Relaxed structures: Pnma BaCl2(100) on F-43m ZnTe(110)

3 cells of BaCl2(100) on 5 of ZnTe(110), with [011] along [1-11]; the film is strained by +2.2% and −3.7% in the plane and +1.0% along its normal. The learned potential PET-MAD placed the film on the substrate, for up to three pairs of terminations. DFT then relaxed up to 6 Å on each side of the interface, with the rest of the substrate held and the rest of the film rigid, and the same atoms of each slab alone.

The interface (30 Ba, 60 Cl, 45 Te and 45 Zn atoms), relaxed in r2SCAN+rVV10:
180
Lattice="-8.606 6.0853 0 -4.303 -12.1707 0 0 0 51.2" pbc="T T F"
Te -6.458 -7.771 6.594
Te -10.761 -1.686 6.594
Te -6.458 -1.685 6.594
Te -2.155 -1.686 6.594
Te -6.458 4.4 6.594
Zn -8.611 -6.551 7.322
Zn -4.308 -6.551 7.322
Zn -8.611 -0.466 7.322
Zn -4.308 -0.466 7.322
Zn -8.611 5.62 7.322
Zn -6.456 -9.112 8.854
Zn -10.759 -3.026 8.854
Zn -6.456 -3.026 8.854
Zn -2.153 -3.026 8.854
Zn -6.456 3.059 8.854
Te -4.306 -10.643 8.959
Te -8.609 -4.557 8.959
Te -4.306 -4.557 8.959
Te -8.609 1.528 8.959
Te -4.306 1.528 8.959
Te -6.454 -7.624 11.063
Zn -8.605 -6.096 11.106
Zn -4.302 -6.096 11.106
Te -10.757 -1.538 11.063
Te -6.454 -1.538 11.063
Te -2.151 -1.538 11.063
Zn -8.605 -0.011 11.106
Zn -4.302 -0.011 11.106
Te -6.454 4.547 11.063
Zn -8.605 6.075 11.106
Te -4.303 -10.649 13.229
Zn -6.454 -9.128 13.229
Te -8.606 -4.564 13.229
Te -4.303 -4.564 13.229
Zn -10.757 -3.043 13.229
Zn -6.454 -3.043 13.229
Zn -2.151 -3.043 13.229
Te -8.606 1.521 13.229
Te -4.303 1.521 13.229
Zn -6.455 3.043 13.229
Te -6.454 -7.607 15.38
Zn -8.606 -6.085 15.38
Zn -4.303 -6.085 15.38
Te -10.757 -1.521 15.38
Te -6.455 -1.521 15.38
Te -2.151 -1.521 15.38
Zn -8.606 0 15.38
Zn -4.303 0 15.38
Zn 0 0 15.38
Te -6.455 4.564 15.38
Te -4.303 -10.649 17.532
Zn -6.454 -9.128 17.532
Te -8.606 -4.564 17.532
Te -4.303 -4.564 17.532
Zn -10.757 -3.043 17.532
Zn -6.454 -3.043 17.532
Zn -2.151 -3.043 17.532
Te -8.606 1.521 17.532
Te -4.303 1.521 17.532
Zn -6.455 3.043 17.532
Zn -8.595 6.062 19.635
Te -10.741 -7.608 19.652
Te -6.463 -7.592 19.701
Zn -8.61 -6.06 19.693
Zn -4.29 -6.093 19.668
Te -10.761 -1.55 19.722
Te -6.46 -1.53 19.694
Te -2.14 -1.54 19.719
Zn -8.631 -0.029 19.651
Zn -4.29 -0.025 19.656
Te -4.284 -10.596 21.705
Zn -6.449 2.955 21.727
Te -4.281 -4.546 21.805
Zn -6.464 -3.081 21.829
Te -8.637 1.535 21.771
Te -4.275 1.483 21.802
Zn -6.448 -9.116 21.864
Te -8.631 -4.561 21.875
Zn -10.748 -2.969 21.981
Zn -2.15 -2.976 21.952
Zn -8.626 -6.436 23.691
Zn -8.572 5.971 23.662
Zn -4.353 -6.248 23.774
Zn -4.341 -0.207 23.794
Zn -8.497 -0.106 23.751
Te -6.529 4.385 23.869
Te -6.439 -7.779 24.135
Te -6.473 -1.696 24.064
Te -2.107 -1.571 24.234
Te -10.696 -1.453 24.197
Cl -4.027 -10.518 25.286
Cl -4.53 -4.652 25.626
Cl -4.632 1.236 25.729
Cl -8.134 1.435 25.891
Cl -9.036 -5.65 26.031
Ba -1.92 0.823 27.128
Ba -2.128 -4.13 27.326
Ba -10.549 -3.309 27.3
Ba -6.141 3.835 27.251
Ba -6.471 -0.744 27.417
Ba -6.398 -6.123 27.478
Cl -7.517 -8.829 27.998
Cl -3.584 -1.581 28.077
Cl -12.006 -5.89 28.22
Cl -7.613 -3.439 28.164
Cl -4.392 -8.151 28.585
Cl -9.475 -0.405 28.894
Cl -5.573 1.569 29.239
Cl -8.902 3.339 29.46
Cl -4.445 -4.654 29.577
Cl -8.909 -6.51 29.783
Cl -1.944 0.601 30.302
Cl -10.536 -3.496 30.454
Cl -6.241 -1.484 30.499
Ba -7.675 -9.092 31.285
Ba -3.372 -7.063 31.285
Ba -11.98 -6.05 31.298
Ba -7.677 -4.021 31.298
Ba -3.374 -1.993 31.298
Ba -7.675 1.051 31.285
Cl -6.269 -6.55 32.148
Cl -1.966 -4.521 32.148
Cl -6.269 3.593 32.148
Cl -4.546 -9.755 33.038
Cl -8.849 -1.641 33.038
Cl -4.546 0.387 33.038
Cl -9.577 -5.469 33.495
Cl -5.274 -3.44 33.495
Cl -0.971 -1.412 33.495
Cl -7.849 -8.672 34.383
Cl -3.546 -6.644 34.383
Cl -7.849 1.47 34.383
Ba -6.442 -6.131 35.247
Ba -2.139 -4.102 35.247
Ba -10.747 -3.089 35.235
Ba -6.444 -1.061 35.235
Ba -2.141 0.967 35.235
Ba -6.442 4.011 35.247
Cl -12.155 -5.63 36.099
Cl -7.852 -3.602 36.099
Cl -3.549 -1.574 36.099
Cl -5.271 -8.51 36.988
Cl -9.574 -0.396 36.988
Cl -5.271 1.632 36.988
Cl -8.848 -6.713 37.443
Cl -4.545 -4.684 37.443
Cl -8.848 3.429 37.443
Cl -10.574 -3.509 38.334
Cl -6.271 -1.48 38.334
Cl -1.968 0.548 38.334
Ba -7.675 -9.092 39.186
Ba -3.372 -7.063 39.186
Ba -11.98 -6.05 39.198
Ba -7.677 -4.021 39.198
Ba -3.374 -1.993 39.198
Ba -7.675 1.051 39.186
Cl -6.258 -6.528 40.02
Cl -1.956 -4.5 40.02
Cl -6.258 3.614 40.02
Cl -4.52 -9.789 40.971
Cl -8.823 -1.675 40.971
Cl -4.52 0.353 40.971
Cl -9.585 -5.417 41.515
Cl -5.282 -3.389 41.515
Cl -0.979 -1.36 41.515
Cl -7.838 -8.578 42.246
Cl -3.535 -6.55 42.246
Cl -7.838 1.564 42.246
Ba -6.395 -6.085 43.067
Ba -2.092 -4.056 43.067
Ba -6.395 4.057 43.067
Ba -10.802 -3.028 43.35
Ba -6.499 -0.999 43.35
Ba -2.196 1.029 43.35
Cl -12.119 -5.748 44.356
Cl -7.816 -3.72 44.356
Cl -3.513 -1.691 44.356
Cl -5.159 -8.537 44.584
Cl -9.462 -0.424 44.584
Cl -5.159 1.605 44.584

The strained slab of Pnma BaCl2(100) alone (30 Ba and 60 Cl atoms), relaxed in r2SCAN+rVV10:
90
Lattice="-8.606 6.0853 0 -4.303 -12.1707 0 0 0 32" pbc="T T F"
Cl -9.472 -5.493 6.654
Cl -5.167 -3.462 6.662
Cl -0.862 -1.435 6.66
Cl -7.817 -8.788 6.884
Cl -3.509 -6.759 6.892
Cl -7.813 1.353 6.888
Ba -6.506 -6.069 7.89
Ba -2.198 -4.042 7.899
Ba -6.506 4.072 7.889
Ba -10.699 -3.045 8.182
Ba -6.398 -1.016 8.181
Ba -2.095 1.016 8.181
Cl -12.142 -5.541 9.002
Cl -7.836 -3.513 9.002
Cl -3.537 -1.478 9.001
Cl -5.275 -8.466 9.727
Cl -9.576 -0.351 9.727
Cl -5.275 1.678 9.729
Cl -8.814 -6.746 10.275
Cl -4.509 -4.716 10.276
Cl -8.822 3.391 10.27
Cl -10.559 -3.488 11.229
Cl -6.257 -1.46 11.226
Cl -1.954 0.568 11.228
Ba -7.67 -9.095 12.047
Ba -3.367 -7.066 12.047
Ba -7.67 1.048 12.047
Ba -11.976 -6.053 12.059
Ba -7.673 -4.024 12.059
Ba -3.37 -1.996 12.059
Cl -6.265 -6.553 12.91
Cl -1.962 -4.524 12.91
Cl -6.265 3.589 12.91
Cl -4.542 -9.758 13.8
Cl -8.845 -1.645 13.8
Cl -4.542 0.384 13.8
Cl -9.573 -5.472 14.256
Cl -5.27 -3.443 14.256
Cl -0.967 -1.415 14.256
Cl -7.845 -8.675 15.145
Cl -3.542 -6.647 15.145
Cl -7.845 1.467 15.145
Ba -6.438 -6.134 16.009
Ba -2.135 -4.106 16.009
Ba -10.742 -3.092 15.997
Ba -6.439 -1.064 15.997
Ba -2.136 0.964 15.997
Ba -6.438 4.008 16.009
Cl -12.15 -5.634 16.861
Cl -7.847 -3.605 16.861
Cl -3.544 -1.577 16.861
Cl -5.266 -8.513 17.749
Cl -9.569 -0.4 17.749
Cl -5.266 1.629 17.749
Cl -8.844 -6.716 18.205
Cl -4.541 -4.687 18.205
Cl -8.844 3.426 18.205
Cl -10.569 -3.512 19.096
Cl -6.266 -1.483 19.096
Cl -1.963 0.545 19.096
Ba -7.67 -9.095 19.948
Ba -3.367 -7.066 19.948
Ba -7.67 1.048 19.948
Ba -11.976 -6.053 19.96
Ba -7.673 -4.024 19.96
Ba -3.37 -1.996 19.96
Cl -6.254 -6.531 20.781
Cl -1.951 -4.503 20.781
Cl -6.254 3.611 20.781
Cl -4.516 -9.792 21.733
Cl -8.819 -1.678 21.733
Cl -4.516 0.35 21.733
Cl -9.581 -5.42 22.277
Cl -5.278 -3.392 22.277
Cl -0.975 -1.363 22.277
Cl -7.834 -8.582 23.008
Cl -3.531 -6.553 23.008
Cl -7.834 1.561 23.008
Ba -6.391 -6.088 23.829
Ba -2.088 -4.06 23.829
Ba -6.391 4.054 23.829
Ba -10.798 -3.031 24.111
Ba -6.495 -1.003 24.111
Ba -2.192 1.026 24.111
Cl -12.114 -5.751 25.118
Cl -7.811 -3.723 25.118
Cl -3.508 -1.694 25.118
Cl -5.155 -8.54 25.346
Cl -9.458 -0.427 25.346
Cl -5.155 1.602 25.346
